Relaxed structures from a DFT study of these cases:
- Mo in place of one Al atom in the top plane of the Al-terminated RuAl(100) surface
- Mo in place of one Al atom 2.8 Å below the Al-terminated RuAl(100) surface
- Mo in place of one Al atom 5.8 Å below the Al-terminated RuAl(100) surface

They can include metastable forms, forms that only their symmetry keeps from distorting, and reference structures, such as a clean host or a free molecule. Many lattices were held, and may come from another functional. Learned potentials proposed many of the starting structures, and made any amorphous part.

A slab (39 Al, 1 Mo and 32 Ru atoms), relaxed in rev-vdW-DF2 with the first 24 atoms held:
72
Lattice="8.4615 0 0 0 8.4615 0 0 0 25.5" pbc="T T F"
Al 0 0 5.5
Al 4.231 0 5.5
Al 2.115 2.115 5.5
Al 6.346 2.115 5.5
Al 0 4.231 5.5
Al 4.231 4.231 5.5
Al 2.115 6.346 5.5
Al 6.346 6.346 5.5
Ru 2.115 0 6.996
Ru 6.346 0 6.996
Ru 0 2.115 6.996
Ru 4.231 2.115 6.996
Ru 2.115 4.231 6.996
Ru 6.346 4.231 6.996
Ru 0 6.346 6.996
Ru 4.231 6.346 6.996
Al 0 0 8.492
Al 4.231 0 8.492
Al 2.115 2.115 8.492
Al 6.346 2.115 8.492
Al 0 4.231 8.492
Al 4.231 4.231 8.492
Al 2.115 6.346 8.492
Al 6.346 6.346 8.492
Ru 2.113 0 9.987
Ru 6.348 0 9.987
Ru 0 2.116 9.985
Ru 4.231 2.117 9.987
Ru 2.115 4.231 9.985
Ru 6.347 4.231 9.985
Ru 0 6.346 9.985
Ru 4.231 6.344 9.987
Al 0 0 11.474
Al 4.231 0 11.463
Al 2.114 2.117 11.476
Al 6.348 2.117 11.476
Al 0 4.231 11.476
Al 4.231 4.231 11.474
Al 2.114 6.345 11.476
Al 6.348 6.345 11.476
Ru 2.119 0 12.974
Ru 6.343 0 12.974
Ru 0 2.119 12.971
Ru 4.231 2.112 12.974
Ru 2.112 4.231 12.971
Ru 6.35 4.231 12.971
Ru 0 6.342 12.971
Ru 4.231 6.35 12.974
Al 0 0 14.405
Al 4.231 0 14.403
Al 2.102 2.128 14.442
Al 6.359 2.128 14.442
Al 4.231 4.231 14.404
Al 2.103 6.333 14.442
Al 6.359 6.333 14.441
Al 0 4.23 14.461
Ru 2.135 -0.001 16.016
Ru 6.327 -0.001 16.016
Ru 0.001 2.086 16.031
Ru 4.231 2.095 16.016
Ru 2.145 4.23 16.032
Ru 6.319 4.229 16.031
Ru 0.001 6.373 16.032
Ru 4.231 6.365 16.016
Mo 4.232 0 17.295
Al 2.104 2.127 17.347
Al 6.359 2.127 17.346
Al 0.001 4.229 17.266
Al 4.232 4.23 17.304
Al 2.104 6.333 17.346
Al 6.359 6.332 17.346
Al 0 8.46 17.304

A slab (39 Al, 1 Mo and 32 Ru atoms), relaxed in rev-vdW-DF2 with the first 24 atoms held:
72
Lattice="8.4615 0 0 0 8.4615 0 0 0 25.5" pbc="T T F"
Al 0 0 5.5
Al 4.231 0 5.5
Al 2.115 2.115 5.5
Al 6.346 2.115 5.5
Al 0 4.231 5.5
Al 4.231 4.231 5.5
Al 2.115 6.346 5.5
Al 6.346 6.346 5.5
Ru 2.115 0 6.996
Ru 6.346 0 6.996
Ru 0 2.115 6.996
Ru 4.231 2.115 6.996
Ru 2.115 4.231 6.996
Ru 6.346 4.231 6.996
Ru 0 6.346 6.996
Ru 4.231 6.346 6.996
Al 0 0 8.492
Al 4.231 0 8.492
Al 2.115 2.115 8.492
Al 6.346 2.115 8.492
Al 0 4.231 8.492
Al 4.231 4.231 8.492
Al 2.115 6.346 8.492
Al 6.346 6.346 8.492
Ru 2.12 0 9.993
Ru 6.342 0 9.994
Ru 0 2.121 9.984
Ru 4.231 2.111 9.993
Ru 2.11 4.231 9.984
Ru 6.352 4.231 9.984
Ru 0 6.34 9.984
Ru 4.231 6.35 9.994
Al 0.001 -0.001 11.433
Al 4.232 4.23 11.433
Al 4.231 0 11.459
Al 2.105 2.126 11.473
Al 6.358 2.126 11.473
Al 0.001 4.231 11.5
Al 2.105 6.335 11.473
Al 6.358 6.335 11.473
Ru 2.101 -0.001 12.977
Ru 6.364 -0.001 12.977
Ru 0.002 2.097 12.982
Ru 4.232 2.131 12.977
Ru 2.135 4.23 12.982
Ru 6.33 4.23 12.982
Ru 4.232 6.33 12.977
Ru 0.002 6.363 12.982
Mo 4.233 8.46 14.362
Al 2.103 2.129 14.479
Al 6.362 2.129 14.479
Al 0.002 4.23 14.47
Al 4.233 4.23 14.489
Al 2.103 6.331 14.479
Al 6.363 6.331 14.479
Al 0.002 8.46 14.489
Ru 4.234 2.11 16.034
Ru 4.234 6.349 16.035
Ru 2.122 8.46 16.034
Ru 6.346 8.46 16.035
Ru 0.003 2.106 16.051
Ru 2.127 4.229 16.052
Ru 6.34 4.229 16.051
Ru 0.003 6.353 16.051
Al 2.12 2.112 17.309
Al 6.348 2.112 17.31
Al 0.002 4.23 17.291
Al 4.234 4.229 17.318
Al 2.12 6.346 17.31
Al 6.348 6.346 17.31
Al 0.003 8.46 17.318
Al 4.234 8.46 17.31

A slab (39 Al, 1 Mo and 32 Ru atoms), relaxed in rev-vdW-DF2 with the first 24 atoms held:
72
Lattice="8.4615 0 0 0 8.4615 0 0 0 25.5" pbc="T T F"
Al 0 0 5.5
Al 4.231 0 5.5
Al 2.115 2.115 5.5
Al 6.346 2.115 5.5
Al 0 4.231 5.5
Al 4.231 4.231 5.5
Al 2.115 6.346 5.5
Al 6.346 6.346 5.5
Ru 2.115 0 6.996
Ru 6.346 0 6.996
Ru 0 2.115 6.996
Ru 4.231 2.115 6.996
Ru 2.115 4.231 6.996
Ru 6.346 4.231 6.996
Ru 0 6.346 6.996
Ru 4.231 6.346 6.996
Al 0 0 8.492
Al 4.231 0 8.492
Al 2.115 2.115 8.492
Al 6.346 2.115 8.492
Al 0 4.231 8.492
Al 4.231 4.231 8.492
Al 2.115 6.346 8.492
Al 6.346 6.346 8.492
Ru 2.116 0 9.994
Ru 6.346 0 9.994
Ru 0 2.116 9.994
Ru 4.231 2.108 9.992
Ru 2.108 4.231 9.992
Ru 6.354 4.231 9.992
Ru 0 6.345 9.993
Ru 4.231 6.354 9.992
Mo 0.001 0 11.492
Al 4.232 0 11.494
Al 2.133 2.133 11.495
Al 6.329 2.133 11.495
Al 0 4.23 11.494
Al 4.231 4.23 11.497
Al 2.133 6.328 11.494
Al 6.329 6.328 11.494
Ru 2.118 0 12.998
Ru 6.345 0 12.999
Ru 0.001 2.116 12.998
Ru 4.231 2.103 12.999
Ru 2.104 4.23 12.999
Ru 6.358 4.23 12.999
Ru 0.001 6.344 12.998
Ru 4.231 6.357 12.999
Al 0.001 -0.001 14.49
Al 4.232 -0.001 14.506
Al 2.124 2.122 14.487
Al 6.34 2.122 14.487
Al 0.001 4.23 14.506
Al 4.232 4.23 14.479
Al 2.124 6.338 14.487
Al 6.34 6.338 14.487
Ru 2.114 -0.001 16.036
Ru 6.35 -0.001 16.036
Ru 0.001 2.112 16.036
Ru 0.001 6.348 16.036
Ru 4.232 2.116 16.055
Ru 2.118 4.23 16.055
Ru 6.346 4.23 16.055
Ru 4.232 6.344 16.055
Al 0.001 -0.001 17.306
Al 4.232 -0.001 17.306
Al 2.114 2.112 17.304
Al 6.35 2.112 17.304
Al 0.001 4.23 17.305
Al 4.232 4.23 17.311
Al 2.114 6.348 17.304
Al 6.35 6.348 17.304
